Relaxed structures: Fm-3m ThSe(100) on Pnma SnS(100)

9 cells of ThSe(100) on 9 of SnS(100), with [011] along [031]; the film is strained by +1.8% and −1.9% in the plane and +0.3% along its normal. The learned potential PET-MAD placed the film on the substrate, for up to three pairs of terminations. DFT then relaxed up to 6 Å on each side of the interface, with the rest of the substrate held and the rest of the film rigid, and the same atoms of each slab alone.

The interface (72 S, 36 Se, 72 Sn and 36 Th atoms), relaxed in r2SCAN+rVV10:
216
Lattice="11.8867 4.4259 0 0 13.2777 0 0 0 46.08" pbc="T T F"
Sn 2.967 3.968 6.986
Sn 6.929 3.968 6.986
Sn 2.967 8.394 6.986
Sn 6.929 8.394 6.986
Sn 10.891 8.394 6.986
Sn 2.967 12.82 6.986
Sn 6.929 12.82 6.986
Sn 10.891 12.82 6.986
Sn 10.891 17.246 6.986
S 0.986 2.235 7.349
S 4.948 2.235 7.349
S 0.986 6.661 7.349
S 4.948 6.661 7.349
S 8.91 6.661 7.349
S 0.986 11.087 7.349
S 4.948 11.087 7.349
S 8.91 11.087 7.349
S 8.91 15.512 7.349
S 2.965 4.435 9.55
S 6.927 4.435 9.55
S 10.889 4.435 9.55
S 2.965 8.861 9.55
S 6.927 8.861 9.55
S 10.889 8.861 9.55
S 2.965 13.287 9.55
S 6.927 13.287 9.55
S 10.889 13.287 9.55
Sn 0.98 1.739 9.898
Sn 0.98 6.165 9.898
Sn 4.943 6.165 9.898
Sn 8.905 6.165 9.898
Sn 0.98 10.591 9.898
Sn 4.943 10.591 9.898
Sn 8.905 10.591 9.898
Sn 4.943 15.017 9.898
Sn 8.905 15.017 9.898
Sn 2.972 2.769 12.596
Sn 6.934 2.769 12.596
Sn 2.972 7.195 12.596
Sn 6.934 7.195 12.596
Sn 10.896 7.195 12.596
Sn 2.972 11.621 12.596
Sn 6.934 11.621 12.596
Sn 10.896 11.621 12.596
Sn 10.896 16.047 12.596
S 0.991 4.495 12.943
S 4.953 4.495 12.943
S 8.915 4.495 12.943
S 0.991 8.921 12.943
S 4.953 8.921 12.943
S 8.915 8.921 12.943
S 0.991 13.347 12.943
S 4.953 13.347 12.943
S 8.915 13.347 12.943
S 2.972 2.282 15.187
S 2.972 6.708 15.187
S 6.934 6.708 15.187
S 10.896 6.708 15.187
S 2.972 11.134 15.187
S 6.934 11.134 15.187
S 10.896 11.134 15.187
S 6.934 15.56 15.187
S 10.896 15.56 15.187
Sn 0.991 0.557 15.533
Sn 0.991 4.983 15.533
Sn 4.953 4.982 15.533
Sn 8.915 4.982 15.533
Sn 0.991 9.408 15.533
Sn 4.953 9.408 15.533
Sn 8.915 9.408 15.533
Sn 4.953 13.834 15.533
Sn 8.915 13.834 15.533
Sn 2.972 3.869 18.178
Sn 6.934 3.869 18.178
Sn 2.972 8.295 18.178
Sn 6.934 8.295 18.178
Sn 10.896 8.295 18.178
Sn 2.972 12.721 18.178
Sn 6.934 12.721 18.178
Sn 10.896 12.721 18.178
Sn 10.896 17.147 18.178
S 0.991 2.144 18.525
S 4.953 2.144 18.525
S 0.991 6.57 18.525
S 4.953 6.569 18.525
S 8.915 6.569 18.525
S 0.991 10.995 18.525
S 4.953 10.995 18.525
S 8.915 10.995 18.525
S 8.915 15.421 18.525
S 2.972 4.356 20.768
S 6.934 4.356 20.768
S 10.896 4.356 20.768
S 2.972 8.782 20.768
S 6.934 8.782 20.768
S 10.896 8.782 20.768
S 2.972 13.208 20.768
S 6.934 13.208 20.768
S 10.896 13.208 20.768
Sn 0.991 1.656 21.115
Sn 0.991 6.082 21.115
Sn 4.953 6.082 21.115
Sn 8.915 6.082 21.115
Sn 0.991 10.508 21.115
Sn 4.953 10.508 21.115
Sn 8.915 10.508 21.115
Sn 4.953 14.934 21.115
Sn 8.915 14.934 21.115
Sn 2.962 7.235 23.65
Sn 6.931 2.781 23.706
Sn 10.881 7.247 23.687
Sn 10.887 16.106 23.679
Sn 2.997 2.754 23.783
Sn 6.902 7.16 23.76
Sn 10.898 11.536 23.862
Sn 2.96 11.618 23.889
Sn 6.945 11.586 23.887
S 4.916 8.948 24.006
S 1.03 4.507 24.133
S 8.886 4.545 24.143
S 0.984 8.892 24.079
S 4.944 13.328 24.123
S 4.951 4.495 24.164
S 8.854 8.935 24.17
S 8.966 13.311 24.191
S 1.013 13.397 24.157
S 10.875 6.726 26.23
S 10.896 15.708 26.226
S 7.009 15.518 26.255
S 3.038 2.233 26.41
S 6.882 6.652 26.36
S 10.863 10.985 26.503
S 6.894 11.16 26.518
Sn 4.876 9.221 26.619
Sn 0.999 0.53 26.683
Sn 1.024 4.812 26.726
Sn 8.947 5.048 26.657
Sn 8.831 9.341 26.738
Sn 0.849 9.384 26.666
S 2.847 11.152 26.707
Sn 5.057 13.761 26.681
Sn 9.013 13.921 26.681
Sn 5.003 4.782 26.772
S 3.083 6.59 26.849
Se 10.205 7.103 29.586
Se 8.839 11.103 29.604
Se 7.5 15.032 29.616
Se 11.484 16.399 29.585
Se 2.192 4.1 29.684
Se 6.257 5.728 29.656
Se 0.882 8.09 29.664
Se 4.929 9.567 29.654
Se 3.554 13.563 29.65
Th 4.892 3.046 29.935
Th 3.502 6.827 29.866
Th 7.623 8.392 29.939
Th 2.294 10.83 29.892
Th 6.194 12.299 29.886
Th 0.88 1.368 30.025
Th 8.877 4.418 30.025
Th 11.449 9.836 29.971
Th 10.112 13.748 29.99
Th 2.298 4.196 32.639
Th 6.224 5.625 32.628
Th 10.182 7.12 32.6
Th 0.95 8.076 32.627
Th 4.912 9.621 32.621
Th 8.883 11.063 32.604
Th 3.566 13.485 32.626
Th 7.577 15.001 32.606
Th 11.521 16.489 32.603
Se 4.917 2.907 32.93
Se 3.614 6.905 32.916
Se 7.534 8.355 32.934
Se 2.245 10.784 32.922
Se 6.243 12.314 32.904
Se 0.953 1.5 32.99
Se 8.876 4.425 32.997
Se 11.52 9.805 32.959
Se 10.22 13.772 32.97
Se 2.276 4.171 35.595
Se 6.238 5.646 35.595
Se 10.201 7.121 35.595
Se 0.955 8.105 35.595
Se 4.918 9.58 35.595
Se 8.88 11.056 35.595
Se 3.597 13.514 35.595
Se 7.559 14.99 35.595
Se 11.521 16.465 35.595
Th 0.956 1.464 35.97
Th 4.918 2.94 35.97
Th 8.88 4.415 35.97
Th 3.597 6.874 35.97
Th 7.559 8.349 35.97
Th 11.521 9.825 35.97
Th 2.276 10.808 35.97
Th 6.239 12.283 35.97
Th 10.201 13.759 35.97
Th 2.28 4.13 38.452
Th 6.242 5.605 38.452
Th 10.204 7.081 38.452
Th 0.959 8.064 38.452
Th 4.921 9.539 38.452
Th 8.884 11.015 38.452
Th 3.601 13.474 38.452
Th 7.563 14.949 38.452
Th 11.525 16.424 38.452
Se 0.958 1.428 39.067
Se 4.92 2.903 39.067
Se 8.883 4.379 39.067
Se 3.6 6.837 39.067
Se 7.562 8.313 39.067
Se 11.524 9.788 39.067
Se 2.279 10.771 39.067
Se 6.241 12.247 39.067
Se 10.204 13.722 39.067

The strained slab of Fm-3m ThSe(100) alone (36 Se and 36 Th atoms), relaxed in r2SCAN+rVV10:
72
Lattice="11.8867 4.4259 0 0 13.2777 0 0 0 23.04" pbc="T T F"
Se 2.302 4.159 6.729
Se 6.264 5.635 6.729
Se 10.226 7.11 6.73
Se 0.981 8.093 6.729
Se 4.943 9.569 6.729
Se 8.906 11.044 6.73
Se 3.623 13.503 6.73
Se 7.585 14.978 6.729
Se 11.547 16.453 6.729
Th 0.981 1.455 7.382
Th 4.944 2.931 7.381
Th 8.905 4.405 7.381
Th 3.622 6.864 7.381
Th 7.584 8.339 7.381
Th 11.548 9.816 7.381
Th 2.301 10.798 7.381
Th 6.264 12.274 7.381
Th 10.226 13.749 7.381
Th 2.297 4.167 9.868
Th 6.26 5.642 9.868
Th 10.222 7.117 9.869
Th 0.976 8.101 9.868
Th 4.939 9.577 9.868
Th 8.901 11.052 9.868
Th 3.618 13.51 9.868
Th 7.58 14.986 9.868
Th 11.543 16.461 9.868
Se 0.976 1.463 10.302
Se 4.938 2.938 10.301
Se 8.901 4.414 10.301
Se 3.618 6.873 10.301
Se 7.58 8.348 10.302
Se 11.542 9.823 10.302
Se 2.297 10.807 10.301
Se 6.259 12.282 10.302
Se 10.221 13.757 10.301
Se 2.295 4.17 12.895
Se 6.257 5.646 12.895
Se 10.22 7.121 12.895
Se 0.974 8.104 12.895
Se 4.936 9.58 12.895
Se 8.899 11.055 12.895
Se 3.616 13.514 12.895
Se 7.578 14.989 12.895
Se 11.54 16.464 12.895
Th 0.974 1.464 13.27
Th 4.937 2.939 13.27
Th 8.899 4.415 13.27
Th 3.616 6.873 13.27
Th 7.578 8.349 13.27
Th 11.54 9.824 13.27
Th 2.295 10.808 13.27
Th 6.258 12.283 13.27
Th 10.22 13.758 13.27
Th 2.299 4.13 15.753
Th 6.261 5.605 15.753
Th 10.223 7.08 15.753
Th 0.978 8.064 15.753
Th 4.94 9.539 15.753
Th 8.902 11.014 15.753
Th 3.62 13.473 15.753
Th 7.582 14.948 15.753
Th 11.544 16.424 15.753
Se 0.977 1.428 16.368
Se 4.939 2.903 16.368
Se 8.902 4.378 16.368
Se 3.619 6.837 16.368
Se 7.581 8.312 16.368
Se 11.543 9.787 16.368
Se 2.298 10.771 16.368
Se 6.26 12.246 16.368
Se 10.222 13.722 16.368
